Relaxed structures from a DFT study of O on C's site at the Si core of the basal 90° Shockley partial in SiC (P63mc)

They can include metastable forms and reference structures, such as a clean host or a free molecule. Learned potentials proposed many of the starting structures, and made any amorphous part.

The defect in the dipole's cell (C447OSi448, charge +2), relaxed in r2SCAN:
896
Lattice="19.5527 -20.1928 -1.5565 17.7566 20.1928 1.5522 0 0 12.3107" pbc="T T T"
Si 8.974 -2.385 -0.184
C 8.888 -5.503 -0.062
C 26.484 -2.826 -0.064
C 17.576 -17.96 -0.002
Si 19.377 -17.338 -0.001
C 19.455 -15.447 -0.005
Si 15.956 -14.773 -0.005
Si 21.248 -14.823 -0.009
C 15.975 -12.893 -0.007
C 21.283 -12.922 -0.013
Si 14.209 -12.267 -0.008
Si 19.514 -12.286 -0.01
Si 24.853 -12.315 -0.023
C 14.204 -10.399 -0.01
C 19.519 -10.396 -0.011
C 24.862 -10.404 -0.02
Si 12.428 -9.785 -0.011
Si 17.742 -9.763 -0.009
Si 23.078 -9.767 -0.016
Si 28.431 -9.767 -0.025
C 12.41 -7.914 -0.017
C 17.717 -7.872 -0.01
C 23.063 -7.86 -0.016
C 28.437 -7.834 -0.025
Si 8.881 -7.35 -0.033
Si 14.169 -7.279 -0.011
Si 19.485 -7.243 -0.011
Si 24.84 -7.228 -0.021
Si 30.225 -7.203 -0.025
C 14.128 -5.404 -0.008
C 19.432 -5.353 -0.011
C 24.8 -5.327 -0.023
C 30.241 -5.268 -0.027
Si 10.643 -4.885 -0.018
Si 5.407 -4.812 -0.02
Si 15.872 -4.747 -0.007
Si 21.194 -4.713 -0.015
Si 26.583 -4.701 -0.039
Si 32.065 -4.681 -0.018
C 10.652 -3.055 -0.008
C 5.488 -2.926 -0.017
C 15.774 -2.856 0.001
C 21.085 -2.815 -0.016
C 32.13 -2.763 -0.015
Si 13.988 -2.253 0.004
Si 3.789 -2.239 0.013
Si 19.264 -2.202 -0.007
Si 24.64 -2.16 -0.016
Si 30.335 -2.089 -0.029
C 13.789 -0.365 0.028
C 19.07 -0.315 0
C 24.386 -0.259 0.019
C 35.997 -0.3 0.011
C 30.577 -0.182 -0.012
C 4.054 -0.346 0.075
Si 5.935 0.243 0.125
Si 11.993 0.229 0.072
Si 27.318 0.211 0.31
Si 9.407 0.204 1.202
C 8.071 -3.027 1.364
Si 27.477 -2.133 1.355
C 8.97 2.095 1.413
C 20.232 -17.979 1.54
C 22.121 -15.467 1.532
C 16.809 -15.426 1.536
Si 23.923 -14.853 1.522
Si 18.592 -14.802 1.534
C 13.327 -12.875 1.535
C 18.623 -12.91 1.53
C 23.953 -12.941 1.519
Si 16.86 -12.274 1.531
Si 22.179 -12.298 1.525
C 11.548 -10.406 1.529
C 16.859 -10.395 1.53
C 22.188 -10.399 1.525
C 27.538 -10.41 1.514
Si 9.771 -9.803 1.526
Si 15.084 -9.771 1.53
Si 20.406 -9.764 1.528
Si 25.758 -9.763 1.518
C 9.763 -7.941 1.513
C 15.061 -7.891 1.527
C 20.386 -7.865 1.528
C 25.755 -7.839 1.518
Si 11.527 -7.321 1.528
Si 16.821 -7.255 1.529
Si 22.16 -7.235 1.523
Si 27.54 -7.199 1.516
C 6.255 -5.456 1.517
C 11.507 -5.462 1.53
C 16.77 -5.37 1.532
C 22.111 -5.338 1.524
C 27.534 -5.271 1.508
Si 8.028 -4.876 1.458
Si 13.24 -4.784 1.53
Si 18.523 -4.727 1.53
Si 23.88 -4.694 1.517
Si 29.342 -4.629 1.511
C 2.884 -2.871 1.544
C 13.167 -2.895 1.542
C 18.413 -2.834 1.533
C 23.771 -2.792 1.519
C 29.361 -2.672 1.506
Si 6.372 -2.358 1.528
Si 11.395 -2.309 1.527
Si 16.609 -2.216 1.541
Si 21.934 -2.185 1.527
Si 33.097 -2.174 1.528
C 21.716 -0.298 1.535
C 33.322 -0.272 1.531
Si 19.903 0.327 1.54
Si 35.16 0.346 1.541
C 19.735 2.218 1.545
Si 5.186 2.796 1.546
Si 10.756 2.757 1.515
Si 16.157 2.822 1.547
Si 21.474 2.866 1.546
C 5.25 4.696 1.535
C 10.69 4.66 1.529
C 16.071 4.713 1.543
C 21.402 4.747 1.548
Si 7.059 5.305 1.507
Si 12.472 5.316 1.538
Si 17.84 5.356 1.544
C 7.078 7.228 1.522
C 12.445 7.228 1.538
C 17.8 7.251 1.544
C 23.122 7.279 1.548
C 28.429 7.322 1.549
Si 10.655 7.852 1.534
Si 16.013 7.87 1.542
Si 21.342 7.887 1.546
Si 26.651 7.92 1.548
C 10.657 9.773 1.535
C 16.006 9.767 1.542
C 21.329 9.764 1.544
C 26.644 9.776 1.54
Si 14.228 10.403 1.54
Si 19.557 10.396 1.543
Si 24.866 10.385 1.542
C 14.247 12.314 1.542
C 19.57 12.287 1.544
C 24.865 12.25 1.536
Si 16.038 12.93 1.544
Si 21.346 12.899 1.543
C 16.089 14.828 1.548
C 21.387 14.78 1.544
Si 17.888 15.45 1.55
C 11.157 -0.42 1.593
C 1.342 -0.317 1.557
C 16.399 -0.331 1.559
Si 3.154 0.302 1.572
Si 14.574 0.286 1.583
Si 25.157 0.519 1.587
Si 30.071 0.555 1.603
C 3.354 2.193 1.554
C 14.387 2.179 1.55
C 24.94 2.361 1.56
C 30.143 2.372 1.58
Si 26.668 3.008 1.564
Si 31.905 2.952 1.555
C 26.671 4.849 1.553
C 31.939 4.811 1.554
Si 23.148 5.403 1.551
Si 28.429 5.465 1.552
C 17.995 17.349 1.559
Si 16.249 17.995 1.557
C 6.745 -0.523 1.76
O 28.482 0.2 2.004
C 8.277 -0.526 2.472
Si 8.807 -2.357 2.907
Si 8.88 -7.338 3.047
C 8.877 -5.479 3.022
Si 26.609 -4.618 3.031
C 26.552 -2.638 2.994
Si 24.65 -2.138 3.041
Si 7.945 2.718 2.972
C 7.956 4.641 3.025
C 17.579 -17.961 3.078
Si 19.378 -17.337 3.078
C 19.454 -15.447 3.073
Si 15.954 -14.778 3.076
Si 21.246 -14.822 3.069
C 15.973 -12.898 3.071
C 21.282 -12.921 3.065
Si 14.21 -12.267 3.075
Si 19.513 -12.286 3.068
Si 24.855 -12.316 3.055
C 14.206 -10.4 3.07
C 19.518 -10.396 3.067
C 24.865 -10.402 3.058
Si 12.431 -9.788 3.068
Si 17.741 -9.764 3.069
Si 23.083 -9.761 3.062
Si 28.431 -9.764 3.054
C 12.416 -7.924 3.062
C 17.717 -7.873 3.069
C 23.073 -7.847 3.062
C 28.436 -7.828 3.056
Si 14.171 -7.28 3.065
Si 19.485 -7.243 3.067
Si 24.854 -7.206 3.056
Si 30.225 -7.201 3.057
C 14.131 -5.405 3.065
C 19.431 -5.353 3.069
C 24.826 -5.287 3.054
C 30.243 -5.266 3.058
Si 5.408 -4.818 3.066
Si 10.616 -4.829 3.051
Si 15.871 -4.745 3.071
Si 21.193 -4.714 3.065
Si 32.073 -4.691 3.062
C 5.494 -2.94 3.075
C 10.574 -2.935 3.057
C 15.771 -2.852 3.078
C 21.08 -2.819 3.067
C 32.145 -2.783 3.069
Si 3.784 -2.248 3.083
Si 13.979 -2.246 3.086
Si 19.26 -2.201 3.073
Si 30.363 -2.117 3.064
C 3.971 -0.35 3.114
C 13.704 -0.365 3.141
C 19.057 -0.316 3.074
C 24.356 -0.259 3.073
C 35.996 -0.3 3.084
C 30.764 -0.222 3.109
Si 5.767 0.24 3.149
Si 0.509 0.323 3.099
Si 17.251 0.312 3.086
Si 22.526 0.358 3.074
Si 32.593 0.387 3.098
Si 27.357 0.708 3.099
C 6.07 2.13 3.069
C 11.666 2.121 3.086
C 17.077 2.204 3.083
C 22.363 2.244 3.088
C 32.714 2.27 3.098
C 27.516 2.486 3.142
Si 2.493 2.831 3.097
Si 13.456 2.783 3.09
Si 18.829 2.844 3.082
Si 24.075 2.932 3.102
Si 34.504 2.884 3.092
Si 29.283 3.023 3.099
C 13.38 4.682 3.08
C 18.746 4.729 3.083
C 24.038 4.796 3.101
C 29.304 4.859 3.1
Si 9.761 5.278 3.063
Si 15.159 5.336 3.082
Si 20.502 5.374 3.085
Si 25.784 5.449 3.101
Si 31.075 5.454 3.09
C 9.759 7.208 3.071
C 15.123 7.24 3.081
C 20.466 7.261 3.084
C 25.773 7.31 3.089
Si 7.979 7.859 3.064
Si 13.333 7.861 3.079
Si 18.683 7.879 3.082
Si 23.994 7.905 3.087
Si 29.311 7.929 3.088
C 13.33 9.771 3.078
C 18.672 9.765 3.082
C 23.983 9.769 3.081
Si 11.551 10.419 3.074
Si 16.898 10.4 3.081
Si 22.21 10.391 3.082
C 16.916 12.299 3.081
C 22.215 12.27 3.081
C 11.563 12.35 3.074
Si 18.698 12.918 3.083
Si 23.989 12.87 3.075
Si 13.362 12.954 3.076
C 18.75 14.809 3.086
C 13.399 14.863 3.077
Si 20.537 15.427 3.085
Si 15.214 15.469 3.084
C 15.309 17.374 3.091
Si 18.909 17.979 3.098
Si 11.823 0.221 3.188
Si 8.341 0.214 4.295
C 8.056 -3.006 4.497
C 8.798 2.081 4.503
C 20.233 -17.978 4.614
C 22.121 -15.465 4.606
C 16.805 -15.431 4.614
Si 23.923 -14.851 4.597
Si 18.59 -14.805 4.612
C 13.323 -12.885 4.613
C 18.622 -12.912 4.608
C 23.953 -12.94 4.594
Si 16.858 -12.277 4.611
Si 22.18 -12.296 4.602
C 11.549 -10.406 4.608
C 16.858 -10.397 4.608
C 22.19 -10.395 4.602
C 27.537 -10.41 4.59
Si 9.771 -9.805 4.602
Si 15.084 -9.769 4.608
Si 20.408 -9.762 4.605
Si 25.759 -9.758 4.595
C 9.764 -7.944 4.586
C 15.06 -7.888 4.606
C 20.39 -7.861 4.605
C 25.758 -7.83 4.596
Si 11.526 -7.319 4.592
Si 16.821 -7.254 4.607
Si 22.165 -7.228 4.602
Si 27.538 -7.181 4.591
C 6.255 -5.462 4.599
C 11.506 -5.457 4.584
C 16.769 -5.37 4.609
C 22.12 -5.33 4.602
C 27.527 -5.23 4.588
Si 8.019 -4.867 4.558
Si 13.246 -4.796 4.604
Si 18.522 -4.727 4.608
Si 23.894 -4.679 4.597
Si 29.334 -4.613 4.593
C 2.887 -2.865 4.623
C 13.182 -2.916 4.614
C 18.411 -2.833 4.612
C 23.8 -2.777 4.594
C 29.338 -2.63 4.595
Si 11.415 -2.363 4.627
Si 6.375 -2.299 4.611
Si 16.61 -2.216 4.617
Si 21.938 -2.181 4.603
Si 33.12 -2.181 4.609
Si 27.42 -2.054 4.588
C 1.357 -0.317 4.646
C 16.412 -0.33 4.625
C 21.687 -0.298 4.598
C 33.371 -0.28 4.632
Si 14.598 0.288 4.641
Si 19.886 0.327 4.612
Si 35.18 0.341 4.631
Si 25.109 0.402 4.628
Si 30.195 0.561 4.632
C 3.369 2.188 4.638
C 14.403 2.181 4.624
C 19.726 2.219 4.621
C 24.97 2.289 4.638
C 30.096 2.359 4.645
Si 10.687 2.684 4.599
Si 5.206 2.781 4.63
Si 16.165 2.825 4.622
Si 21.464 2.868 4.623
Si 31.904 2.946 4.635
C 10.657 4.62 4.609
C 5.257 4.686 4.616
C 16.076 4.715 4.62
C 21.399 4.75 4.625
C 31.929 4.805 4.631
Si 7.066 5.292 4.586
Si 12.454 5.296 4.615
Si 17.842 5.357 4.622
Si 23.142 5.417 4.63
Si 28.427 5.467 4.644
C 7.08 7.221 4.6
C 12.436 7.217 4.615
C 17.801 7.252 4.621
C 23.119 7.288 4.626
C 28.428 7.324 4.63
Si 10.653 7.853 4.61
Si 16.014 7.871 4.619
Si 21.34 7.891 4.624
Si 26.65 7.921 4.63
C 10.656 9.775 4.611
C 16.006 9.767 4.619
C 21.327 9.766 4.621
C 26.642 9.776 4.618
Si 14.228 10.406 4.616
Si 19.556 10.397 4.621
Si 24.866 10.387 4.619
C 14.247 12.317 4.615
C 19.569 12.287 4.622
C 24.865 12.255 4.613
Si 16.038 12.931 4.619
Si 21.345 12.898 4.621
C 16.089 14.829 4.621
C 21.386 14.779 4.622
Si 17.889 15.451 4.626
C 17.996 17.351 4.634
Si 16.249 17.995 4.631
C 6.594 -0.403 4.69
C 27.057 -0.173 4.689
Si 3.182 0.297 4.671
Si 26.659 3.024 4.696
C 26.662 4.861 4.657
C 11.027 -0.533 4.837
C 9.484 -0.554 5.514
Si 8.974 -2.385 5.972
C 19.456 -15.448 6.15
Si 21.248 -14.823 6.146
C 15.97 -12.902 6.149
C 21.283 -12.922 6.142
Si 19.514 -12.286 6.145
Si 24.854 -12.313 6.132
C 14.204 -10.399 6.147
C 19.519 -10.396 6.144
C 24.864 -10.4 6.134
Si 12.428 -9.785 6.146
Si 17.742 -9.764 6.146
Si 23.083 -9.758 6.139
Si 28.431 -9.765 6.128
C 12.41 -7.914 6.139
C 17.718 -7.872 6.145
C 23.075 -7.845 6.14
C 28.438 -7.83 6.126
Si 8.881 -7.351 6.122
Si 14.169 -7.279 6.145
Si 19.486 -7.242 6.144
Si 24.856 -7.203 6.136
Si 30.231 -7.21 6.125
C 8.888 -5.503 6.094
C 14.128 -5.404 6.148
C 19.433 -5.352 6.145
C 24.83 -5.284 6.136
C 30.256 -5.287 6.119
Si 10.643 -4.885 6.138
Si 5.407 -4.812 6.136
Si 15.872 -4.746 6.149
Si 21.195 -4.712 6.142
Si 32.081 -4.699 6.137
Si 26.617 -4.614 6.147
C 10.652 -3.055 6.148
C 5.488 -2.926 6.138
C 21.082 -2.815 6.143
C 32.164 -2.788 6.139
Si 24.647 -2.131 6.149
Si 30.383 -2.143 6.132
C 24.268 -0.269 6.116
Si 22.498 0.351 6.134
C 11.693 2.122 6.142
Si 7.956 2.722 6.091
C 7.96 4.644 6.124
Si 9.762 5.282 6.143
C 9.76 7.211 6.148
Si 7.978 7.86 6.141
Si 11.553 10.415 6.149
C 11.568 12.341 6.147
C 17.581 -17.963 6.152
Si 19.379 -17.339 6.154
Si 15.944 -14.787 6.154
Si 14.208 -12.267 6.15
C 15.774 -2.855 6.157
C 26.578 -2.654 6.169
Si 13.988 -2.252 6.16
Si 3.788 -2.239 6.168
Si 19.261 -2.2 6.151
C 13.79 -0.365 6.185
C 4.053 -0.346 6.23
C 19.058 -0.314 6.16
C 36.012 -0.303 6.163
C 30.684 -0.243 6.153
Si 11.994 0.23 6.228
Si 0.507 0.323 6.176
Si 17.242 0.312 6.17
Si 32.565 0.38 6.167
C 6.101 2.139 6.185
C 17.073 2.204 6.165
C 22.356 2.243 6.156
C 32.7 2.261 6.17
C 27.514 2.386 6.231
Si 2.491 2.834 6.171
Si 13.469 2.795 6.154
Si 18.828 2.842 6.163
Si 24.066 2.939 6.166
Si 34.496 2.878 6.17
Si 29.257 2.97 6.216
C 13.385 4.689 6.155
C 18.746 4.728 6.162
C 24.034 4.802 6.164
C 29.297 4.827 6.179
Si 15.162 5.339 6.157
Si 20.502 5.374 6.165
Si 31.065 5.438 6.176
Si 25.778 5.46 6.192
C 15.125 7.242 6.157
C 20.466 7.261 6.163
C 25.769 7.318 6.174
Si 13.334 7.86 6.153
Si 18.683 7.879 6.161
Si 23.992 7.908 6.167
Si 29.312 7.931 6.167
C 13.332 9.769 6.153
C 18.672 9.765 6.16
C 23.982 9.771 6.16
Si 16.897 10.399 6.158
Si 22.209 10.392 6.16
C 16.915 12.3 6.159
C 22.215 12.27 6.159
Si 13.365 12.949 6.154
Si 18.698 12.918 6.161
Si 23.989 12.867 6.154
C 18.749 14.81 6.163
C 13.408 14.855 6.154
Si 20.538 15.429 6.164
Si 15.221 15.464 6.161
C 15.324 17.367 6.167
Si 18.911 17.979 6.177
Si 5.934 0.243 6.281
Si 27.211 0.575 6.495
Si 9.407 0.205 7.358
C 8.07 -3.027 7.519
Si 8.028 -4.876 7.614
Si 25.103 0.531 7.566
C 8.97 2.096 7.569
C 20.232 -17.98 7.695
C 22.121 -15.467 7.686
C 16.808 -15.43 7.69
Si 23.923 -14.853 7.677
Si 18.589 -14.804 7.687
C 13.326 -12.88 7.689
C 18.623 -12.911 7.684
C 23.953 -12.941 7.673
Si 16.859 -12.276 7.686
Si 22.18 -12.297 7.679
C 11.548 -10.409 7.686
C 16.859 -10.396 7.684
C 22.189 -10.396 7.678
C 27.538 -10.411 7.667
Si 9.772 -9.803 7.682
Si 15.084 -9.772 7.685
Si 20.408 -9.763 7.682
Si 25.759 -9.761 7.672
C 9.764 -7.941 7.669
C 15.061 -7.891 7.683
C 20.389 -7.863 7.682
C 25.759 -7.835 7.673
Si 11.528 -7.321 7.684
Si 16.821 -7.254 7.684
Si 22.163 -7.23 7.679
Si 27.545 -7.197 7.667
C 6.254 -5.456 7.673
C 11.507 -5.462 7.686
C 16.77 -5.37 7.687
C 22.116 -5.333 7.679
C 27.553 -5.27 7.664
Si 13.24 -4.784 7.686
Si 18.522 -4.726 7.685
Si 23.886 -4.685 7.674
Si 29.379 -4.666 7.673
C 2.884 -2.871 7.699
C 13.168 -2.895 7.698
C 18.412 -2.833 7.691
C 23.778 -2.787 7.672
C 29.452 -2.761 7.677
Si 6.371 -2.358 7.683
Si 11.395 -2.309 7.683
Si 16.609 -2.216 7.698
Si 21.937 -2.181 7.682
Si 33.12 -2.183 7.69
Si 27.66 -2.098 7.706
C 11.157 -0.42 7.749
C 1.342 -0.317 7.715
C 16.401 -0.33 7.72
C 21.71 -0.296 7.689
C 33.373 -0.285 7.69
Si 3.155 0.302 7.728
Si 14.575 0.286 7.742
Si 19.902 0.328 7.698
Si 35.179 0.34 7.698
Si 29.945 0.402 7.726
C 3.355 2.193 7.71
C 14.388 2.179 7.707
C 19.733 2.219 7.7
C 30.091 2.29 7.728
C 24.922 2.378 7.71
Si 5.186 2.796 7.701
Si 10.756 2.757 7.671
Si 16.158 2.822 7.703
Si 21.473 2.865 7.701
Si 31.866 2.906 7.719
C 5.25 4.696 7.691
C 10.69 4.66 7.685
C 16.072 4.713 7.699
C 21.402 4.747 7.704
C 31.924 4.784 7.708
C 26.668 4.852 7.736
Si 7.059 5.306 7.662
Si 12.472 5.316 7.694
Si 17.84 5.355 7.7
Si 23.148 5.405 7.713
Si 28.426 5.469 7.716
C 7.078 7.228 7.677
C 12.445 7.228 7.693
C 17.8 7.25 7.7
C 23.122 7.281 7.707
C 28.427 7.326 7.704
Si 10.655 7.853 7.688
Si 16.013 7.87 7.698
Si 21.342 7.888 7.703
Si 26.65 7.921 7.711
C 10.657 9.775 7.689
C 16.006 9.767 7.697
C 21.329 9.764 7.699
C 26.643 9.777 7.698
Si 14.228 10.403 7.694
Si 19.557 10.396 7.699
Si 24.865 10.385 7.698
C 14.247 12.313 7.694
C 19.569 12.287 7.699
C 24.864 12.25 7.692
Si 16.038 12.929 7.698
Si 21.345 12.899 7.698
C 16.09 14.826 7.701
C 21.386 14.78 7.7
Si 17.89 15.448 7.704
C 17.999 17.346 7.712
Si 16.254 17.992 7.711
C 28.18 -0.236 7.849
Si 26.66 3.007 7.768
C 6.744 -0.523 7.916
C 8.277 -0.526 8.627
Si 8.807 -2.357 9.062
Si 7.945 2.718 9.127
C 17.576 -17.961 9.231
Si 19.373 -17.338 9.231
C 19.454 -15.447 9.226
Si 15.955 -14.773 9.229
Si 21.245 -14.822 9.223
C 15.977 -12.893 9.227
C 21.282 -12.922 9.218
Si 14.21 -12.271 9.228
Si 19.513 -12.286 9.222
Si 24.855 -12.317 9.209
C 14.206 -10.402 9.226
C 19.519 -10.396 9.221
C 24.865 -10.404 9.211
Si 12.431 -9.79 9.223
Si 17.741 -9.763 9.223
Si 23.082 -9.763 9.217
Si 28.432 -9.769 9.207
C 12.416 -7.925 9.217
C 17.717 -7.873 9.223
C 23.071 -7.851 9.217
C 28.44 -7.84 9.206
Si 8.881 -7.337 9.202
Si 14.171 -7.28 9.22
Si 19.485 -7.243 9.221
Si 24.852 -7.212 9.213
Si 30.23 -7.213 9.218
C 8.877 -5.479 9.177
C 14.131 -5.405 9.22
C 19.431 -5.353 9.223
C 24.824 -5.299 9.208
C 30.256 -5.29 9.225
Si 5.407 -4.818 9.222
Si 10.616 -4.829 9.206
Si 15.871 -4.745 9.226
Si 21.193 -4.712 9.219
Si 32.083 -4.701 9.223
Si 26.612 -4.647 9.187
C 5.493 -2.94 9.23
C 10.574 -2.935 9.213
C 15.77 -2.852 9.234
C 21.081 -2.816 9.221
C 32.174 -2.801 9.234
C 26.563 -2.716 9.152
Si 3.783 -2.248 9.239
Si 13.979 -2.246 9.242
Si 19.264 -2.202 9.229
Si 24.677 -2.133 9.178
Si 30.407 -2.121 9.224
C 19.073 -0.315 9.239
C 30.824 -0.25 9.209
C 35.997 -0.301 9.248
C 24.422 -0.245 9.157
Si 17.259 0.312 9.247
Si 22.57 0.358 9.207
Si 32.568 0.367 9.233
C 6.07 2.13 9.225
C 11.666 2.121 9.242
C 17.08 2.204 9.24
C 22.365 2.241 9.241
C 32.713 2.258 9.245
Si 13.457 2.783 9.246
Si 18.832 2.842 9.239
Si 34.493 2.877 9.243
C 7.956 4.641 9.18
C 13.38 4.682 9.235
C 18.747 4.728 9.239
C 29.303 4.852 9.246
Si 9.761 5.278 9.218
Si 15.159 5.335 9.238
Si 20.503 5.372 9.242
Si 31.073 5.445 9.246
C 9.759 7.209 9.226
C 15.124 7.24 9.236
C 20.466 7.26 9.241
Si 7.979 7.859 9.219
Si 13.334 7.86 9.234
Si 18.683 7.878 9.238
Si 23.995 7.902 9.246
Si 29.311 7.924 9.244
C 13.332 9.769 9.234
C 18.672 9.765 9.237
C 23.984 9.767 9.238
Si 11.552 10.416 9.229
Si 16.897 10.399 9.236
Si 22.21 10.39 9.238
C 11.565 12.344 9.228
C 16.915 12.299 9.237
C 22.215 12.269 9.237
Si 13.364 12.948 9.233
Si 18.698 12.918 9.239
Si 23.989 12.869 9.231
C 18.749 14.808 9.242
C 13.407 14.852 9.235
Si 20.537 15.427 9.241
Si 15.221 15.464 9.241
C 15.325 17.365 9.247
C 3.971 -0.35 9.27
C 13.703 -0.365 9.297
Si 5.767 0.24 9.305
Si 11.823 0.221 9.344
Si 0.508 0.322 9.259
C 27.535 2.369 9.299
Si 2.492 2.831 9.252
Si 24.077 2.926 9.262
Si 29.279 3.007 9.261
C 24.037 4.793 9.262
Si 25.787 5.436 9.276
C 25.774 7.302 9.255
Si 18.909 17.978 9.254
Si 27.876 0.557 9.557
Si 8.341 0.214 10.45
Si 29.957 0.556 10.641
C 23.953 -12.941 10.749
C 27.538 -10.413 10.745
Si 25.758 -9.765 10.749
C 9.764 -7.944 10.741
Si 11.526 -7.319 10.746
Si 27.541 -7.204 10.741
C 11.506 -5.457 10.739
C 27.531 -5.278 10.734
Si 8.019 -4.867 10.713
Si 23.89 -4.686 10.746
Si 29.328 -4.618 10.745
C 8.056 -3.006 10.653
C 23.797 -2.771 10.735
C 29.317 -2.631 10.743
Si 27.356 -2.126 10.736
Si 25.147 0.382 10.748
C 8.798 2.081 10.658
Si 7.066 5.292 10.741
C 20.229 -17.977 10.77
C 22.119 -15.465 10.761
C 16.808 -15.428 10.768
Si 23.922 -14.852 10.752
Si 18.591 -14.804 10.766
C 13.32 -12.889 10.767
C 18.624 -12.911 10.763
Si 16.861 -12.272 10.764
Si 22.179 -12.299 10.756
C 11.549 -10.41 10.762
C 16.859 -10.393 10.763
C 22.188 -10.4 10.755
Si 9.772 -9.804 10.756
Si 15.084 -9.77 10.763
Si 20.407 -9.763 10.759
C 15.06 -7.889 10.761
C 20.387 -7.863 10.759
C 25.755 -7.842 10.75
Si 16.821 -7.254 10.762
Si 22.162 -7.232 10.756
C 6.255 -5.462 10.754
C 16.769 -5.371 10.764
C 22.117 -5.332 10.755
Si 13.246 -4.796 10.76
Si 18.522 -4.728 10.763
C 2.886 -2.865 10.78
C 13.181 -2.917 10.769
C 18.412 -2.835 10.767
Si 11.414 -2.363 10.783
Si 6.375 -2.299 10.766
Si 16.611 -2.217 10.773
Si 21.95 -2.182 10.753
Si 33.116 -2.174 10.771
C 6.594 -0.403 10.846
C 1.355 -0.317 10.806
C 16.414 -0.331 10.781
C 21.756 -0.295 10.763
C 26.888 -0.291 10.846
C 33.346 -0.277 10.789
Si 3.181 0.298 10.828
Si 14.6 0.288 10.797
Si 19.919 0.328 10.773
Si 35.159 0.343 10.789
C 3.368 2.188 10.794
C 14.404 2.181 10.779
C 19.734 2.217 10.778
C 24.969 2.269 10.79
C 30.146 2.394 10.787
Si 10.686 2.684 10.754
Si 5.205 2.781 10.785
Si 16.166 2.825 10.778
Si 21.472 2.861 10.779
Si 26.686 2.922 10.847
Si 31.899 2.949 10.782
C 10.657 4.62 10.764
C 5.257 4.686 10.771
C 16.076 4.714 10.776
C 21.4 4.745 10.782
C 26.676 4.797 10.82
C 31.943 4.813 10.783
Si 12.455 5.295 10.771
Si 17.842 5.356 10.777
Si 23.143 5.411 10.788
Si 28.426 5.446 10.795
C 7.081 7.22 10.755
C 12.437 7.216 10.771
C 17.801 7.251 10.777
C 23.117 7.284 10.784
C 28.426 7.311 10.785
Si 10.654 7.852 10.766
Si 16.014 7.871 10.775
Si 21.34 7.889 10.78
Si 26.652 7.919 10.785
C 10.658 9.773 10.767
C 16.006 9.767 10.775
C 21.328 9.765 10.777
C 26.644 9.775 10.774
Si 14.228 10.405 10.773
Si 19.556 10.396 10.777
Si 24.867 10.386 10.775
C 14.246 12.315 10.774
C 19.569 12.286 10.777
C 24.866 12.254 10.769
Si 16.038 12.93 10.777
Si 21.345 12.898 10.776
C 16.089 14.827 10.781
C 21.385 14.779 10.778
Si 17.889 15.45 10.783
C 17.998 17.35 10.792
Si 16.25 17.993 10.792
C 11.026 -0.533 10.992
C 9.484 -0.554 11.669
Si 7.956 2.722 12.246
Si 0.498 0.325 12.333
Si 17.248 0.311 12.323
Si 22.557 0.356 12.321
Si 32.496 0.395 12.298
C 6.101 2.139 12.341
C 11.693 2.122 12.297
C 17.076 2.203 12.32
C 22.366 2.241 12.319
C 32.705 2.272 12.324
Si 2.489 2.834 12.327
Si 13.469 2.795 12.309
Si 18.83 2.841 12.317
Si 24.08 2.92 12.315
Si 29.273 2.934 12.337
Si 34.495 2.88 12.321
C 7.96 4.644 12.279
C 13.385 4.689 12.31
C 18.746 4.727 12.317
C 24.038 4.79 12.32
C 29.289 4.805 12.334
Si 9.762 5.281 12.298
Si 15.162 5.339 12.312
Si 20.502 5.372 12.319
Si 25.783 5.447 12.329
Si 31.066 5.43 12.321
C 9.76 7.21 12.304
C 15.125 7.241 12.313
C 20.465 7.26 12.318
C 25.771 7.309 12.321
Si 7.979 7.858 12.297
Si 13.335 7.859 12.309
Si 18.683 7.878 12.316
Si 23.993 7.905 12.32
Si 29.311 7.925 12.319
C 13.332 9.768 12.31
C 18.672 9.765 12.315
C 23.983 9.769 12.314
Si 11.553 10.414 12.308
Si 16.897 10.399 12.314
Si 22.21 10.39 12.315
C 11.568 12.339 12.311
C 16.915 12.3 12.316
C 22.216 12.269 12.314
Si 13.364 12.95 12.315
Si 18.698 12.918 12.317
Si 23.989 12.866 12.309
C 18.749 14.81 12.32
C 13.406 14.855 12.321
Si 20.537 15.43 12.32
Si 15.219 15.466 12.321
C 15.321 17.369 12.33
Si 18.91 17.979 12.335
C 27.537 2.192 12.41
